Relaxed structures from a DFT study of these cases:
- a Si dangling bond (backed by three Si, a centre of the Pb family) with N in place of the Si near the interface of SiO2 on Si(001) (model 3)
- a Si dangling bond (backed by three Si, a centre of the Pb family) near the interface of SiO2 on Si(001) (model 3)

They can include metastable forms and reference structures, such as a clean host or a free molecule. Learned potentials proposed many of the starting structures, and made any amorphous part.

A periodic cell (H5NO69Si132, charge -2), relaxed in r2SCAN:
207
Lattice="10.8886 0 0 0 10.8886 0 0.5359 0.1607 30.0152" pbc="T T T"
O 2.809 8.177 0.149
O 8.319 2.691 0.269
Si 1.649 7.096 0.641
Si 4.403 4.113 0.669
Si 3.925 9.298 0.661
Si 1.294 1.309 0.758
Si 7.244 1.563 0.829
Si 7.476 7.385 0.837
Si 9.149 9.116 0.801
Si 9.426 3.768 0.869
Si 2.821 5.408 1.883
Si 2.824 0.017 1.999
Si 8.345 5.511 2.02
Si 0.099 8.208 2.014
Si 5.581 8.212 1.982
Si 5.678 2.775 2.099
Si 8.299 10.844 2.15
Si 0.04 2.615 2.214
Si 4.235 6.757 3.307
Si 4.234 1.37 3.369
Si 1.505 4.07 3.365
Si 9.738 6.78 3.432
Si 1.478 9.55 3.404
Si 7.001 4.156 3.453
Si 6.852 9.552 3.465
Si 9.638 1.262 3.572
Si 2.874 2.724 4.729
Si 2.883 8.141 4.684
Si 8.301 8.157 4.723
Si 5.545 0.029 4.81
Si 8.308 2.732 4.806
Si 0.191 5.416 4.781
Si 5.577 5.465 4.765
Si 0.163 10.837 4.856
Si 1.532 1.359 6.14
Si 4.236 4.076 6.117
Si 1.559 6.794 6.115
Si 6.965 6.811 6.132
Si 4.209 9.494 6.129
Si 6.942 1.375 6.159
Si 9.712 4.054 6.153
Si 9.656 9.474 6.153
Si 0.175 2.699 7.513
Si 5.591 2.732 7.489
Si 2.903 5.435 7.489
Si 8.334 5.425 7.469
Si 0.167 8.127 7.467
Si 5.608 8.163 7.497
Si 2.87 10.868 7.484
Si 8.319 10.876 7.486
Si 4.239 1.354 8.83
Si 6.986 4.064 8.848
Si 9.715 6.763 8.836
Si 1.51 9.499 8.845
Si 9.686 1.331 8.875
Si 1.556 4.058 8.859
Si 4.268 6.781 8.88
Si 6.979 9.52 8.874
Si 2.921 2.704 10.217
Si 8.328 2.706 10.222
Si 0.188 5.406 10.193
Si 5.646 5.404 10.224
Si 8.371 8.128 10.179
Si 2.887 8.161 10.203
Si 11.054 10.847 10.218
Si 5.592 10.909 10.186
Si 1.558 1.327 11.554
Si 6.923 1.367 11.587
Si 4.305 4.031 11.618
Si 9.728 4.057 11.571
Si 1.564 6.746 11.562
Si 7.032 6.769 11.561
Si 9.716 9.457 11.588
Si 4.24 9.56 11.551
Si 5.645 8.18 12.811
Si 8.264 10.814 12.838
Si 11.107 2.692 12.889
Si 2.969 5.435 12.928
Si 8.388 5.412 12.946
Si 11.1 8.072 12.937
Si 2.896 10.892 12.963
Si 5.612 2.684 13.071
Si 9.659 1.274 14.092
Si 4.348 6.889 14.239
Si 1.626 4.037 14.256
Si 1.615 9.406 14.279
Si 6.923 9.485 14.274
Si 7.041 4.104 14.373
Si 9.738 6.755 14.356
Si 4.216 1.293 14.478
Si 10.956 10.721 15.401
Si 8.404 2.591 15.56
Si 0.334 5.427 15.623
Si 5.836 5.726 15.646
Si 8.317 8.156 15.64
Si 3.192 8.324 15.72
Si 3.095 2.936 15.781
Si 5.462 10.617 15.778
O 1.116 0.867 16.136
N 4.423 9.327 16.631
Si 10.159 3.651 16.785
Si 4.284 4.599 16.856
Si 9.452 9.726 16.896
Si 7.223 1.021 16.95
Si 1.963 6.644 16.951
Si 0.862 2.014 17.244
O 2.381 2.601 17.287
Si 6.914 7.155 17.258
O 3.094 5.572 17.466
O 8.362 10.833 17.47
Si 5.254 8.667 18.025
O 5.07 3.967 18.145
O 6.802 1.949 18.247
H 9.778 3.995 18.171
O 10.074 8.989 18.237
O 1.171 7.199 18.276
O 0.343 1.218 18.562
Si 6.376 3.381 18.868
O 7.602 4.455 18.895
O 9.61 6.432 18.903
O 5.731 9.982 18.914
Si 10.676 7.665 18.953
Si 8.031 6.03 19.108
O 4.451 7.754 19.168
Si 10.928 1.24 20.133
O 5.91 3.118 20.387
O 9.334 1.205 20.476
O 11.031 8.109 20.48
Si 5.575 10.447 20.464
O 4.618 0.837 20.683
O 0.684 2.595 20.707
O 7.854 6.295 20.728
Si 4.468 7.719 20.805
O 0.681 10.77 20.761
O 3.284 3.039 20.959
O 7.021 10.842 21.044
Si 4.727 2.373 21.183
O 2.999 7.279 21.329
O 4.902 9.211 21.281
O 1.585 4.977 21.402
Si 10.891 9.438 21.389
Si 8.523 0.243 21.506
O 5.494 6.692 21.53
Si 1.812 3.364 21.554
O 9.304 9.717 21.591
Si 6.931 6.149 22.052
Si 2.339 6.127 22.254
O 6.844 4.616 22.59
O 5.181 2.51 22.738
O 0.701 9.207 22.826
O 8.533 0.934 22.96
O 1.615 2.829 23.063
O 3.506 5.358 23.082
O 7.491 7.005 23.331
O 1.356 6.75 23.367
Si 6.139 3.526 23.568
H 2.009 3.288 23.813
Si 0.565 8.038 23.93
O 9.909 7.64 24.085
O 7.187 2.626 24.407
Si 8.025 1.24 24.454
Si 3.881 5.162 24.636
Si 8.46 7.224 24.626
O 5.261 4.336 24.659
O 7.114 10.869 24.955
O 2.675 4.278 25.284
O 4.051 6.603 25.325
O 1.159 8.521 25.339
O 9.32 1.474 25.402
O 8.62 5.847 25.486
O 7.926 8.425 25.589
H 2.687 10.501 25.714
O 5.404 8.862 25.777
Si 6.851 9.597 25.942
O 0.737 2.712 26.154
Si 2.026 9.388 26.407
Si 4.506 7.679 26.452
Si 10.117 2.247 26.586
Si 2.015 3.597 26.608
O 9.298 3.622 26.903
Si 8.931 5.21 26.955
O 3.167 8.389 27.026
O 3.133 2.655 27.293
O 5.304 4.16 27.421
O 6.934 10.197 27.447
O 1.04 9.982 27.537
O 1.617 4.79 27.607
O 10.179 6.017 27.635
O 5.353 6.842 27.559
O 10.271 1.178 27.799
O 5.358 1.439 27.758
O 7.587 5.4 27.823
Si 4.572 2.83 28.02
Si 6.005 5.458 28.126
Si 6.141 0.23 28.535
Si 0.544 5.53 28.571
Si 10.985 10.808 28.572
O 9.915 9.784 29.23
O 1.341 6.72 29.319
O 5.089 10.168 29.317
H 7.724 7.287 29.419
O 7.191 0.933 29.526
O 4.424 3.129 29.6
O 10.843 4.445 29.597
O 5.762 5.357 29.725
O 0.968 0.452 29.808
H 2.402 2.45 29.846

A periodic cell (H5NO69Si132, charge -1, net moment 1 μB), relaxed in r2SCAN:
207
Lattice="10.8886 0 0 0 10.8886 0 0.5359 0.1607 30.0152" pbc="T T T"
O 2.81 8.177 0.147
O 8.319 2.694 0.265
Si 4.398 4.114 0.649
Si 1.647 7.095 0.62
Si 3.927 9.301 0.642
Si 1.286 1.303 0.732
Si 7.243 1.562 0.808
Si 9.428 3.775 0.848
Si 7.47 7.382 0.812
Si 9.147 9.115 0.777
Si 2.821 5.411 1.872
Si 2.823 0.021 1.983
Si 8.339 5.514 2.006
Si 0.099 8.207 1.997
Si 5.582 8.21 1.97
Si 5.674 2.775 2.082
Si 8.301 10.846 2.134
Si 0.047 2.624 2.196
Si 4.236 6.756 3.295
Si 4.233 1.37 3.354
Si 1.506 4.075 3.354
Si 6.998 4.154 3.437
Si 9.736 6.781 3.416
Si 1.476 9.553 3.387
Si 6.854 9.554 3.449
Si 9.645 1.265 3.552
Si 2.875 2.725 4.723
Si 2.882 8.144 4.676
Si 8.302 8.157 4.722
Si 5.547 0.03 4.8
Si 8.312 2.731 4.796
Si 0.19 5.422 4.774
Si 5.578 5.463 4.757
Si 0.165 10.841 4.846
Si 1.532 1.36 6.134
Si 6.943 1.374 6.149
Si 4.237 4.076 6.111
Si 9.712 4.058 6.144
Si 1.558 6.797 6.108
Si 6.963 6.809 6.125
Si 4.211 9.497 6.119
Si 9.66 9.478 6.146
Si 0.175 2.7 7.511
Si 5.594 2.731 7.488
Si 2.902 5.437 7.486
Si 8.334 5.427 7.469
Si 0.168 8.131 7.468
Si 5.607 8.164 7.493
Si 2.872 10.87 7.482
Si 8.32 10.878 7.486
Si 4.241 1.354 8.83
Si 6.986 4.065 8.849
Si 9.717 6.765 8.834
Si 1.513 9.501 8.844
Si 9.689 1.333 8.873
Si 1.555 4.06 8.857
Si 4.268 6.783 8.877
Si 6.976 9.521 8.87
Si 2.922 2.706 10.221
Si 8.331 2.707 10.227
Si 0.188 5.408 10.197
Si 5.645 5.406 10.229
Si 8.37 8.129 10.183
Si 2.888 8.161 10.209
Si 5.594 10.908 10.191
Si 11.057 10.851 10.223
Si 1.559 1.33 11.56
Si 6.928 1.364 11.591
Si 4.305 4.033 11.623
Si 9.73 4.059 11.577
Si 1.564 6.748 11.567
Si 7.031 6.77 11.565
Si 9.718 9.459 11.588
Si 4.245 9.557 11.559
Si 5.648 8.179 12.827
Si 11.109 2.693 12.904
Si 2.968 5.434 12.941
Si 11.098 8.071 12.947
Si 8.267 10.813 12.851
Si 8.389 5.414 12.958
Si 2.897 10.893 12.976
Si 5.617 2.686 13.081
Si 9.658 1.278 14.105
Si 1.624 4.04 14.273
Si 4.351 6.885 14.253
Si 1.612 9.408 14.289
Si 6.928 9.484 14.287
Si 7.042 4.107 14.386
Si 9.738 6.756 14.37
Si 4.222 1.294 14.488
Si 10.961 10.727 15.42
Si 8.405 2.594 15.583
Si 0.332 5.429 15.646
Si 5.839 5.726 15.667
Si 8.321 8.158 15.66
Si 3.193 8.325 15.736
Si 3.098 2.936 15.797
Si 5.464 10.616 15.794
O 1.125 0.879 16.135
N 4.425 9.327 16.637
Si 10.164 3.648 16.811
Si 4.287 4.597 16.876
Si 9.46 9.728 16.918
Si 7.224 1.02 16.973
Si 1.965 6.646 16.975
Si 0.871 2.01 17.263
O 2.388 2.6 17.301
Si 6.917 7.158 17.277
O 3.095 5.569 17.477
O 8.366 10.833 17.482
Si 5.253 8.671 18.04
O 5.073 3.962 18.157
H 9.781 3.993 18.195
O 6.804 1.949 18.262
O 1.175 7.201 18.294
O 10.081 8.988 18.251
O 0.346 1.196 18.564
Si 6.379 3.38 18.888
O 7.604 4.456 18.897
O 9.614 6.431 18.908
O 5.73 9.988 18.919
Si 10.679 7.664 18.975
Si 8.036 6.027 19.122
O 4.447 7.755 19.17
Si 10.931 1.234 20.139
O 5.912 3.119 20.402
O 9.336 1.2 20.472
O 11.031 8.108 20.498
Si 5.575 10.449 20.475
O 4.619 0.839 20.692
O 0.687 2.598 20.688
O 7.857 6.295 20.735
Si 4.465 7.718 20.811
O 0.686 10.769 20.773
O 3.283 3.042 20.958
O 7.024 10.841 21.047
Si 4.723 2.375 21.195
O 2.995 7.279 21.328
O 4.901 9.21 21.283
O 1.581 4.979 21.398
Si 10.894 9.44 21.408
Si 8.525 0.245 21.51
Si 1.808 3.366 21.548
O 5.494 6.688 21.524
O 9.306 9.719 21.602
Si 6.927 6.148 22.058
Si 2.337 6.125 22.253
O 6.843 4.614 22.592
O 5.173 2.513 22.75
O 0.702 9.207 22.843
O 8.536 0.947 22.958
O 1.601 2.825 23.054
O 3.509 5.357 23.074
O 7.483 7.008 23.332
O 1.36 6.747 23.372
Si 6.138 3.528 23.575
H 1.999 3.277 23.805
Si 0.564 8.03 23.939
O 9.909 7.627 24.083
O 7.185 2.627 24.414
Si 8.023 1.241 24.452
Si 3.879 5.164 24.63
Si 8.458 7.221 24.623
O 5.263 4.346 24.663
O 7.113 10.866 24.943
O 2.675 4.274 25.272
O 4.039 6.604 25.323
O 9.314 1.468 25.408
O 1.149 8.506 25.355
O 8.61 5.842 25.482
O 7.929 8.422 25.588
H 2.675 10.497 25.697
O 5.405 8.86 25.765
Si 6.852 9.594 25.927
O 0.735 2.71 26.147
Si 4.504 7.681 26.442
Si 2.026 9.386 26.402
Si 10.116 2.246 26.581
Si 2.014 3.595 26.593
O 9.299 3.62 26.905
Si 8.927 5.207 26.947
O 3.173 8.397 27.028
O 3.129 2.653 27.284
O 5.301 4.16 27.417
O 6.934 10.195 27.435
O 1.051 9.985 27.543
O 1.619 4.789 27.595
O 10.175 6.019 27.626
O 5.354 6.844 27.551
O 10.275 1.182 27.803
O 5.357 1.441 27.753
O 7.588 5.397 27.826
Si 4.566 2.83 28.009
Si 6.005 5.46 28.113
Si 6.143 0.229 28.516
Si 0.544 5.532 28.549
Si 10.979 10.803 28.562
O 9.903 9.773 29.209
O 1.34 6.722 29.304
O 5.093 10.169 29.306
H 7.725 7.289 29.394
O 7.195 0.928 29.513
O 4.412 3.127 29.592
O 10.849 4.451 29.586
O 5.758 5.361 29.716
O 0.933 0.428 29.832
H 2.383 2.422 29.793

A periodic cell (H5NO69Si132), relaxed in r2SCAN:
207
Lattice="10.8886 0 0 0 10.8886 0 0.5359 0.1607 30.0152" pbc="T T T"
O 2.802 8.18 0.142
O 8.311 2.699 0.258
Si 4.388 4.117 0.626
Si 1.637 7.096 0.597
Si 3.921 9.306 0.621
Si 1.272 1.301 0.707
Si 7.234 1.563 0.787
Si 9.42 3.782 0.827
Si 7.457 7.382 0.787
Si 9.137 9.116 0.754
Si 2.812 5.413 1.855
Si 2.814 0.026 1.964
Si 8.324 5.519 1.988
Si 0.09 8.209 1.979
Si 5.574 8.21 1.953
Si 5.663 2.775 2.063
Si 8.294 10.849 2.116
Si 0.042 2.631 2.177
Si 4.224 1.372 3.337
Si 1.496 4.082 3.34
Si 4.227 6.757 3.278
Si 6.986 4.154 3.418
Si 9.724 6.785 3.397
Si 1.466 9.558 3.367
Si 6.846 9.556 3.43
Si 9.641 1.269 3.53
Si 2.865 2.728 4.714
Si 5.569 5.462 4.747
Si 2.871 8.147 4.666
Si 8.291 8.159 4.717
Si 5.539 0.032 4.788
Si 8.304 2.731 4.786
Si 0.177 5.428 4.764
Si 0.157 10.845 4.835
Si 1.523 1.362 6.125
Si 6.933 1.375 6.139
Si 4.229 4.078 6.104
Si 9.702 4.063 6.134
Si 1.545 6.802 6.099
Si 6.951 6.807 6.116
Si 4.202 9.501 6.108
Si 9.652 9.484 6.137
Si 0.166 2.703 7.51
Si 5.586 2.732 7.489
Si 2.89 5.441 7.485
Si 8.323 5.429 7.471
Si 0.158 8.135 7.471
Si 5.596 8.164 7.492
Si 2.863 10.872 7.483
Si 8.311 10.882 7.487
Si 4.233 1.355 8.832
Si 9.707 6.768 8.837
Si 1.504 9.505 8.848
Si 9.681 1.335 8.874
Si 1.544 4.064 8.857
Si 6.974 4.068 8.852
Si 4.257 6.785 8.877
Si 6.964 9.524 8.869
Si 2.912 2.709 10.231
Si 8.322 2.708 10.239
Si 5.633 5.409 10.239
Si 11.067 5.412 10.209
Si 8.358 8.132 10.194
Si 2.879 8.162 10.221
Si 5.585 10.908 10.202
Si 11.049 10.855 10.234
Si 1.55 1.334 11.574
Si 6.921 1.363 11.601
Si 4.295 4.036 11.635
Si 9.721 4.061 11.589
Si 1.553 6.75 11.579
Si 7.019 6.772 11.576
Si 9.709 9.462 11.597
Si 4.238 9.556 11.572
Si 5.639 8.179 12.849
Si 11.099 2.695 12.924
Si 8.259 10.815 12.871
Si 2.957 5.435 12.962
Si 8.379 5.417 12.977
Si 11.087 8.072 12.965
Si 2.888 10.895 12.994
Si 5.611 2.688 13.097
Si 9.647 1.282 14.125
Si 1.611 4.043 14.294
Si 4.343 6.882 14.273
Si 1.601 9.41 14.305
Si 6.923 9.485 14.306
Si 7.032 4.11 14.405
Si 9.729 6.757 14.39
Si 4.216 1.296 14.504
Si 10.956 10.733 15.441
Si 8.396 2.598 15.608
Si 0.322 5.43 15.673
Si 5.832 5.729 15.69
Si 8.317 8.161 15.681
Si 3.092 2.937 15.817
Si 3.184 8.327 15.755
Si 5.457 10.618 15.813
O 1.125 0.894 16.132
N 4.418 9.329 16.645
Si 10.16 3.646 16.84
Si 4.28 4.597 16.899
Si 9.458 9.731 16.943
Si 7.214 1.02 16.996
Si 1.958 6.649 17.001
Si 0.869 2.006 17.282
O 2.385 2.6 17.318
Si 6.912 7.162 17.296
O 3.088 5.569 17.492
O 8.36 10.834 17.494
Si 5.244 8.676 18.055
O 5.067 3.958 18.172
H 9.776 3.991 18.222
O 6.796 1.949 18.278
O 1.17 7.206 18.314
O 10.077 8.988 18.268
O 0.342 1.17 18.563
Si 6.373 3.381 18.908
O 7.598 4.457 18.898
O 9.609 6.431 18.911
O 5.721 9.995 18.923
Si 10.672 7.665 18.999
Si 8.034 6.024 19.138
O 4.436 7.756 19.173
Si 10.932 1.226 20.144
O 5.91 3.121 20.42
O 9.336 1.197 20.47
O 11.018 8.107 20.519
Si 5.571 10.452 20.485
O 4.616 0.842 20.7
O 0.692 2.598 20.666
O 7.854 6.292 20.745
Si 4.456 7.718 20.818
O 0.686 10.766 20.786
O 3.282 3.045 20.965
O 7.025 10.839 21.042
Si 4.718 2.375 21.211
O 2.985 7.284 21.328
O 4.9 9.209 21.286
O 1.575 4.982 21.385
Si 10.891 9.443 21.43
Si 8.522 0.251 21.515
Si 1.801 3.369 21.541
O 5.486 6.682 21.517
O 9.305 9.728 21.626
Si 6.916 6.146 22.064
Si 2.328 6.124 22.248
O 6.836 4.614 22.6
O 5.17 2.51 22.764
O 0.704 9.206 22.86
O 8.521 0.971 22.952
O 1.577 2.83 23.044
O 3.504 5.354 23.064
O 7.465 7.014 23.334
O 1.355 6.739 23.373
Si 6.131 3.53 23.586
H 1.976 3.282 23.795
Si 0.557 8.018 23.945
O 9.901 7.615 24.073
O 7.176 2.635 24.433
Si 8.013 1.248 24.451
Si 3.868 5.167 24.621
Si 8.449 7.22 24.617
O 5.253 4.352 24.669
O 7.106 10.866 24.932
O 2.662 4.277 25.261
O 4.024 6.607 25.316
O 9.307 1.463 25.407
O 1.131 8.484 25.371
O 8.593 5.838 25.475
O 7.929 8.423 25.585
H 2.655 10.488 25.674
O 5.401 8.859 25.753
Si 6.848 9.593 25.912
O 0.725 2.711 26.142
Si 4.498 7.684 26.429
Si 2.017 9.38 26.394
Si 10.107 2.247 26.574
Si 2.006 3.595 26.579
O 9.291 3.619 26.906
Si 8.916 5.205 26.937
O 3.172 8.403 27.025
O 3.121 2.653 27.273
O 5.296 4.161 27.411
O 6.929 10.193 27.424
O 5.348 6.847 27.541
O 1.053 9.987 27.545
O 1.617 4.788 27.588
O 10.166 6.02 27.615
O 5.352 1.444 27.743
O 10.269 1.187 27.802
O 7.584 5.398 27.827
Si 4.558 2.831 27.992
Si 5.998 5.464 28.099
Si 6.137 0.23 28.495
Si 0.538 5.535 28.528
Si 10.968 10.801 28.548
O 9.888 9.767 29.19
O 1.329 6.728 29.288
O 5.087 10.174 29.294
H 7.714 7.294 29.369
O 7.189 0.923 29.501
O 4.399 3.126 29.581
O 10.847 4.459 29.578
O 5.748 5.367 29.706
O 0.904 0.414 29.841
H 2.367 2.408 29.755

A periodic cell (H5NO69Si132, charge +1, net moment 1 μB), relaxed in r2SCAN:
207
Lattice="10.8886 0 0 0 10.8886 0 0.5359 0.1607 30.0152" pbc="T T T"
O 2.809 8.183 0.144
O 8.322 2.698 0.261
Si 4.396 4.116 0.608
Si 1.642 7.097 0.581
Si 3.93 9.308 0.608
Si 1.276 1.296 0.686
Si 9.14 9.115 0.735
Si 7.242 1.561 0.773
Si 9.433 3.784 0.816
Si 7.461 7.378 0.771
Si 2.823 5.416 1.852
Si 5.583 8.209 1.947
Si 2.821 0.03 1.957
Si 8.33 5.52 1.984
Si 0.095 8.212 1.973
Si 5.669 2.776 2.057
Si 8.306 10.848 2.113
Si 0.06 2.633 2.169
Si 4.233 1.372 3.326
Si 1.508 4.085 3.331
Si 4.235 6.759 3.267
Si 6.993 4.154 3.405
Si 9.733 6.786 3.387
Si 1.475 9.559 3.352
Si 6.856 9.555 3.421
Si 9.653 1.273 3.515
Si 2.876 2.73 4.713
Si 5.579 5.467 4.745
Si 2.88 8.15 4.666
Si 8.302 8.16 4.718
Si 5.549 0.034 4.784
Si 8.314 2.735 4.784
Si 0.188 5.431 4.761
Si 0.167 10.846 4.832
Si 1.534 1.362 6.117
Si 6.946 1.374 6.131
Si 4.242 4.08 6.095
Si 9.715 4.065 6.127
Si 1.556 6.802 6.093
Si 6.963 6.807 6.11
Si 4.215 9.503 6.101
Si 9.665 9.486 6.131
Si 0.177 2.704 7.512
Si 5.598 2.734 7.49
Si 2.902 5.442 7.488
Si 8.336 5.431 7.474
Si 0.172 8.137 7.474
Si 5.607 8.165 7.494
Si 2.876 10.873 7.485
Si 8.322 10.883 7.49
Si 4.247 1.356 8.828
Si 6.989 4.067 8.849
Si 9.721 6.767 8.834
Si 1.519 9.505 8.845
Si 9.695 1.335 8.871
Si 1.559 4.063 8.854
Si 4.271 6.784 8.874
Si 6.978 9.522 8.866
Si 2.926 2.709 10.237
Si 8.336 2.709 10.246
Si 0.192 5.412 10.215
Si 5.648 5.41 10.245
Si 8.371 8.131 10.2
Si 2.893 8.161 10.227
Si 5.599 10.908 10.205
Si 11.063 10.855 10.239
Si 1.565 1.333 11.574
Si 6.934 1.363 11.601
Si 4.312 4.035 11.636
Si 9.736 4.061 11.591
Si 1.57 6.748 11.581
Si 7.036 6.769 11.579
Si 9.726 9.46 11.597
Si 4.253 9.555 11.571
Si 11.115 2.694 12.933
Si 5.653 8.179 12.859
Si 8.273 10.813 12.875
Si 2.972 5.434 12.971
Si 8.395 5.416 12.987
Si 11.102 8.07 12.973
Si 2.904 10.895 13.001
Si 5.628 2.688 13.106
Si 9.661 1.279 14.126
Si 1.627 4.041 14.301
Si 4.361 6.876 14.277
Si 1.621 9.407 14.307
Si 6.943 9.482 14.309
Si 7.049 4.107 14.412
Si 9.747 6.755 14.397
Si 4.233 1.294 14.505
Si 10.972 10.732 15.446
Si 8.416 2.594 15.618
Si 0.339 5.429 15.684
Si 5.85 5.73 15.7
Si 8.334 8.16 15.689
Si 3.11 2.934 15.827
Si 3.201 8.325 15.765
Si 5.474 10.616 15.819
O 1.138 0.906 16.116
N 4.437 9.327 16.64
Si 10.177 3.646 16.851
Si 4.299 4.594 16.91
Si 7.231 1.017 17.006
Si 1.976 6.647 17.016
Si 9.478 9.73 16.953
Si 0.885 2 17.287
O 2.402 2.594 17.321
Si 6.93 7.162 17.303
O 3.104 5.565 17.497
O 8.376 10.83 17.496
Si 5.259 8.678 18.061
O 5.088 3.955 18.176
H 9.791 3.991 18.231
O 6.814 1.949 18.282
O 1.188 7.206 18.324
O 10.098 8.985 18.27
O 0.352 1.151 18.553
Si 6.394 3.38 18.917
O 7.618 4.456 18.892
O 9.626 6.431 18.911
O 5.732 10.002 18.916
Si 10.69 7.664 19.011
Si 8.054 6.021 19.144
O 4.449 7.756 19.169
Si 10.95 1.225 20.14
O 5.933 3.122 20.426
O 9.355 1.202 20.468
O 11.031 8.11 20.527
Si 5.586 10.457 20.483
O 0.718 2.602 20.633
O 4.633 0.847 20.696
O 7.867 6.291 20.745
Si 4.468 7.721 20.817
O 0.705 10.768 20.786
O 3.302 3.054 20.958
O 7.044 10.841 21.029
Si 4.733 2.379 21.213
O 2.996 7.291 21.323
O 4.917 9.212 21.278
O 1.59 4.988 21.371
Si 10.907 9.449 21.437
Si 8.536 0.258 21.513
Si 1.816 3.375 21.524
O 5.499 6.683 21.51
O 9.321 9.736 21.628
Si 6.926 6.148 22.065
Si 2.338 6.128 22.241
O 6.846 4.617 22.602
O 5.18 2.513 22.767
O 8.525 0.98 22.948
O 0.717 9.211 22.867
O 1.579 2.83 23.022
O 3.515 5.359 23.058
O 7.475 7.02 23.33
O 1.364 6.74 23.366
Si 6.141 3.535 23.589
H 1.98 3.274 23.777
Si 0.569 8.017 23.944
O 9.912 7.615 24.075
Si 8.018 1.251 24.447
O 7.184 2.64 24.438
Si 3.875 5.171 24.614
Si 8.458 7.223 24.613
O 5.261 4.359 24.669
O 7.111 10.869 24.928
O 2.67 4.276 25.252
O 4.024 6.609 25.318
O 9.31 1.46 25.409
O 1.144 8.476 25.373
O 8.597 5.839 25.472
O 7.938 8.424 25.583
O 5.408 8.86 25.748
H 2.659 10.492 25.673
Si 6.856 9.593 25.902
O 0.731 2.71 26.133
Si 4.504 7.686 26.424
Si 2.028 9.379 26.391
Si 10.114 2.248 26.566
Si 2.012 3.594 26.566
O 9.302 3.621 26.908
Si 8.922 5.205 26.929
O 3.184 8.409 27.031
O 3.125 2.652 27.267
O 5.302 4.162 27.411
O 6.938 10.191 27.418
O 5.356 6.851 27.54
O 1.064 9.983 27.549
O 1.625 4.785 27.582
O 10.168 6.023 27.614
O 5.359 1.447 27.742
O 10.282 1.192 27.803
O 7.593 5.397 27.829
Si 4.561 2.832 27.981
Si 6.006 5.467 28.088
Si 6.146 0.231 28.481
Si 0.545 5.536 28.512
Si 10.973 10.8 28.537
O 9.886 9.767 29.179
O 1.337 6.729 29.28
O 5.097 10.177 29.29
H 7.715 7.287 29.356
O 7.197 0.92 29.495
O 4.397 3.126 29.576
O 10.859 4.467 29.577
H 2.366 2.394 29.724
O 5.756 5.369 29.701
O 0.895 0.401 29.851
